Relaxed crystal structures

MgHfO3 (P63cm), relaxed in r2SCAN:
{"group": "P6_3cm", "cell": {"a": 5.804, "c": 11.634}, "sites": [["Hf", "2a", 0, 0, 0], ["Hf", "4b", "1/3", "2/3", 0.0636], ["Mg", "6c", 0.3347, 0, 0.2851], ["O", "2a", 0, 0, 0.3238], ["O", "4b", "1/3", "2/3", 0.2447], ["O", "6c", 0.293, 0, 0.108], ["O", "6c", 0.3724, 0, 0.4602]]}

MgHfO3 (P63/mmc), relaxed in r2SCAN:
{"group": "P6_3/mmc", "cell": {"a": 3.431, "c": 11.1}, "sites": [["Hf", "2a", 0, 0, 0], ["Mg", "2c", "1/3", "2/3", 0.25], ["O", "2b", 0, 0, 0.25], ["O", "4f", "1/3", "2/3", 0.0704]]}

CdTiO3 (P63/mmc), relaxed in HSEsol:
{"group": "P6_3/mmc", "cell": {"a": 3.374, "c": 12.126}, "sites": [["Cd", "2a", 0, 0, 0], ["Ti", "2c", "1/3", "2/3", 0.25], ["O", "2b", 0, 0, 0.25], ["O", "4f", "1/3", "2/3", 0.0988]]}

Lu2In4O9 (P63cm), relaxed in r2SCAN:
{"group": "P6_3cm", "cell": {"a": 6.207, "c": 12.117}, "sites": [["In", "2a", 0, 0, 0], ["Lu", "4b", "1/3", "2/3", 0.0334], ["In", "6c", 0.3313, 0, 0.268], ["O", "2a", 0, 0, 0.308], ["O", "4b", "1/3", "2/3", 0.2338], ["O", "6c", 0.2978, 0, 0.0946], ["O", "6c", 0.3681, 0, 0.438]]}

Y2In4O9 (P63cm), relaxed in r2SCAN:
{"group": "P6_3cm", "cell": {"a": 6.256, "c": 12.176}, "sites": [["In", "2a", 0, 0, 0], ["Y", "4b", "1/3", "2/3", 0.0329], ["In", "6c", 0.33, 0, 0.268], ["O", "2a", 0, 0, 0.3057], ["O", "4b", "1/3", "2/3", 0.2379], ["O", "6c", 0.2966, 0, 0.0957], ["O", "6c", 0.3596, 0, 0.4379]]}

Sc2Ga4O9 (P63cm), relaxed in r2SCAN:
{"group": "P6_3cm", "cell": {"a": 5.615, "c": 11.818}, "sites": [["Ga", "2a", 0, 0, 0], ["Sc", "4b", "1/3", "2/3", 0.0054], ["Ga", "6c", 0.3293, 0, 0.2524], ["O", "2a", 0, 0, 0.2534], ["O", "4b", "1/3", "2/3", 0.2469], ["O", "6c", 0.3169, 0, 0.0843], ["O", "6c", 0.3237, 0, 0.4185]]}

Y2In4O9 (P-3c1), relaxed in r2SCAN:
{"group": "P-3c1", "cell": {"a": 6.213, "c": 12.366}, "sites": [["Y", "4d", "1/3", "2/3", 0.0193], ["In", "2b", 0, 0, 0], ["In", "6f", 0.3308, 0, 0.25], ["O", "2a", 0, 0, 0.25], ["O", "4d", "1/3", "2/3", 0.2175], ["O", "12g", 0.0318, 0.3399, 0.4206]]}

Y2In4O9 (P-3c1), relaxed in r2SCAN:
{"group": "P-3c1", "cell": {"a": 5.608, "c": 14.69}, "sites": [["In", "4c", 0, 0, 0.3543], ["Y", "4d", "1/3", "2/3", 0.0306], ["In", "4d", "1/3", "2/3", 0.3112], ["O", "6f", 0.3007, 0, 0.25], ["O", "12g", 0.3661, 0.3173, 0.0846]]}
